Relaxed point defects in SbSr3Br3 (Pmma)

Each is one defect in a periodic cell, named by the atoms that it adds and removes. Nearby atoms may have rearranged, and its site needn't be the most stable one. Unless it was free, the lattice is the bulk crystal's, which may come from another functional.

Se in place of one Br atom (Br23Sb8SeSr24, charge +1), relaxed in r2SCAN:
56
Lattice="-12.9243 0 0 0 0 12.9997 -6.4621 12.8069 0" pbc="T T T"
Br -14.567 3.327 1.245
Sr -11.218 3.317 1.441
Br -8.045 3.247 1.459
Br -14.544 9.668 1.487
Br -8.026 9.672 1.535
Sr -14.522 6.445 1.571
Sr -8.052 6.454 1.616
Sr -7.91 0.068 1.697
Sb -4.828 6.38 1.731
Sb -11.147 0.009 1.81
Sb -4.746 0.032 1.787
Sr -1.522 0.153 1.775
Sr -4.78 3.209 1.789
Sb -11.288 6.449 1.773
Sr -4.843 9.512 1.846
Sr -11.256 9.663 1.799
Se -12.261 1.607 3.584
Br -4.843 3.122 4.869
Sr -4.839 6.176 4.933
Sr -11.32 6.749 4.946
Br -4.849 9.256 4.884
Br -11.515 9.717 4.864
Sr -4.816 0.004 5.001
Br -14.491 6.363 4.975
Br -8.13 6.371 4.997
Br -14.547 12.757 5.059
Sr -17.657 12.192 5.185
Br -8.239 12.233 5.186
Br -4.835 6.434 8.038
Br -11.296 6.465 8.016
Br -11.284 0.114 8.121
Br -4.862 0.079 8.144
Br -14.542 3.273 8.054
Br -8.063 3.282 8.12
Sr -14.552 6.527 8.074
Sr -8.045 6.526 8.113
Br -14.605 9.737 8.143
Sr -8.02 0.123 8.176
Sr -1.659 0.079 8.154
Br -7.988 9.673 8.219
Sr -14.571 3.293 11.084
Sr -8.019 3.293 11.156
Sr -14.532 9.694 11.197
Sr -11.317 0.091 11.331
Br -11.285 3.276 11.335
Sb -14.518 6.498 11.261
Sb -8.065 6.482 11.312
Sr -8.049 9.688 11.252
Sb -8.09 0.087 11.398
Sb -1.588 0.09 11.379
Sr -11.291 6.512 11.39
Sr -4.832 6.465 11.413
Sr -4.823 0.064 11.477
Br -4.844 3.259 11.513
Br -11.291 9.684 11.564
Br -17.75 9.715 11.65

Se in place of one Br atom (Br23Sb8SeSr24, atomic moments summing to 0.5 μB), loosely relaxed in r2SCAN:
56
Lattice="-12.9243 0 0 0 0 12.9997 -6.4621 12.8069 0" pbc="T T T"
Br -1.699 3.346 1.209
Br -8.04 3.238 1.452
Br -14.483 9.632 1.46
Br -8.015 9.66 1.517
Sr -7.947 0.032 1.638
Sr -11.252 3.236 1.632
Sr -14.515 6.436 1.57
Sr -8.047 6.456 1.608
Sb -4.825 6.398 1.712
Sb -17.618 12.762 1.745
Sb -4.739 0.037 1.77
Sr -4.81 3.217 1.78
Sb -11.278 6.433 1.769
Sr -17.738 9.563 1.795
Sr -11.226 9.661 1.804
Sr -1.459 0.262 1.94
Se -12.471 1.982 3.929
Br -4.859 3.174 4.853
Sr -4.841 6.267 4.907
Sr -11.344 6.694 4.934
Br -4.826 9.361 4.851
Br -11.548 9.683 4.859
Sr -4.841 0.016 4.976
Br -14.52 6.421 4.972
Br -8.128 6.406 4.995
Sr -17.7 12.396 5.039
Br -14.518 12.786 5.031
Br -8.319 12.106 5.172
Br -11.297 6.447 8.014
Br -4.836 6.426 8.028
Br -11.261 0.014 8.099
Sr -8.033 0.09 8.141
Br -4.843 0.091 8.111
Sr -1.602 0.067 8.133
Br -14.556 3.274 8.063
Br -8.068 3.279 8.123
Sr -14.546 6.5 8.076
Sr -8.052 6.504 8.113
Br -14.553 9.693 8.136
Br -8.031 9.642 8.229
Sr -14.54 3.263 11.09
Sr -8.041 3.27 11.168
Sr -14.51 9.672 11.188
Sb -8.038 0.067 11.337
Sb -14.506 6.475 11.258
Sb -8.059 6.471 11.305
Sr -8.039 9.69 11.261
Sr -11.284 0.035 11.413
Sb -1.564 0.078 11.379
Br -11.278 3.251 11.44
Sr -4.821 6.438 11.405
Sr -11.284 6.467 11.43
Sr -4.783 0.052 11.467
Br -4.843 3.247 11.498
Br -17.735 9.639 11.546
Br -11.273 9.656 11.564

Se in place of one Br atom (Br47Sb16SeSr48, charge -1), relaxed in r2SCAN:
112
Lattice="12.9243 12.8069 0 12.9243 -12.8069 0 0 12.8069 -12.9997" pbc="T T T"
Br 11.301 3.204 -11.552
Br 4.846 9.602 -11.55
Br 11.302 9.596 -11.553
Br 17.771 9.597 -11.552
Br 4.845 16.011 -11.552
Br 11.301 16.016 -11.554
Br 17.769 16.016 -11.557
Br 11.303 22.409 -11.549
Sr 11.304 6.403 -11.414
Sr 17.765 6.404 -11.414
Sr 4.839 12.806 -11.392
Sr 11.308 12.806 -11.434
Sr 17.763 12.807 -11.435
Sr 24.235 12.807 -11.39
Sr 11.305 19.209 -11.414
Sr 17.765 19.208 -11.416
Sb 8.071 6.403 -11.281
Sb 14.533 6.406 -11.287
Sb 20.996 6.403 -11.279
Sb 8.069 12.806 -11.276
Sb 14.535 12.808 -11.336
Sb 21.002 12.806 -11.277
Sb 14.534 19.21 -11.286
Sb 14.537 0.001 -11.23
Sr 8.068 3.198 -11.175
Sr 14.535 3.2 -11.161
Sr 1.613 9.61 -11.152
Sr 8.078 9.608 -11.173
Sr 14.537 9.617 -11.2
Sr 20.996 9.608 -11.171
Sr 8.078 16.004 -11.172
Sr 14.536 16 -11.201
Sr 8.093 0.002 -8.067
Br 11.275 0.005 -8.058
Br 17.8 0.005 -8.059
Br 8.068 3.213 -8.131
Br 21.003 3.213 -8.128
Br 14.531 3.267 -8.136
Sr 1.612 6.401 -8.09
Sr 8.073 6.403 -8.084
Sr 14.535 6.416 -8.09
Sr 20.998 6.404 -8.083
Br 1.619 9.549 -8.129
Br 8.078 9.595 -8.129
Br 14.537 9.611 -8.146
Br 20.998 9.595 -8.127
Sr 8.058 12.808 -8.067
Sr 14.537 12.811 -8.119
Br 14.536 16.009 -8.148
Br 4.845 6.383 -8.036
Br 11.299 6.425 -8.036
Br 17.769 6.426 -8.036
Br 24.224 6.384 -8.035
Br 11.303 12.807 -8.032
Br 17.77 12.807 -8.034
Sr 14.54 0.015 -7.947
Br 8.071 -0.006 -4.968
Br 1.618 6.36 -4.97
Br 8.078 6.403 -4.969
Br 14.54 6.442 -4.971
Br 21.004 6.402 -4.969
Br 8.09 12.803 -4.968
Br 14.542 12.806 -4.984
Br 11.264 -3.264 -4.883
Sr 11.525 -0.004 -4.93
Se 14.543 0.004 -4.946
Sr 17.561 -0.011 -4.93
Br 4.858 3.196 -4.87
Br 24.22 3.197 -4.871
Br 11.238 3.257 -4.883
Br 17.823 3.259 -4.886
Sr 4.848 6.399 -4.917
Sr 11.307 6.401 -4.917
Sr 17.772 6.401 -4.918
Sr 24.233 6.399 -4.917
Br 4.902 9.544 -4.881
Br 11.298 9.605 -4.869
Br 17.783 9.604 -4.87
Sr 11.297 12.803 -4.923
Sr 17.787 12.803 -4.924
Sr 11.314 -3.193 -1.85
Sr 11.311 3.189 -1.851
Sr 17.766 3.188 -1.855
Sr 17.768 -3.194 -1.848
Sr 14.541 0 -1.814
Sr 4.844 3.202 -1.828
Sr 24.234 3.202 -1.828
Sr 11.312 9.601 -1.826
Sr 17.769 9.6 -1.827
Sb 11.311 -6.401 -1.72
Sb 4.852 -0.002 -1.717
Sb 11.296 -0.002 -1.718
Sb 17.787 -0.003 -1.717
Sb 4.85 6.406 -1.72
Sb 11.311 6.396 -1.72
Sb 17.774 6.396 -1.722
Sb 11.31 12.805 -1.716
Sr 8.078 -6.406 -1.589
Sr 14.541 -6.412 -1.592
Sr 1.618 -0.002 -1.555
Sr 8.089 -0.003 -1.607
Sr 20.994 -0.002 -1.607
Sr 8.079 6.402 -1.588
Sr 14.541 6.411 -1.591
Br 14.54 -9.611 -1.454
Br 14.542 -3.231 -1.457
Br 14.539 3.23 -1.459
Br 21.011 3.205 -1.452
Br 8.07 -3.21 -1.45
Br 21.012 -3.21 -1.448
Br 8.069 3.206 -1.448
Br 14.541 9.61 -1.449
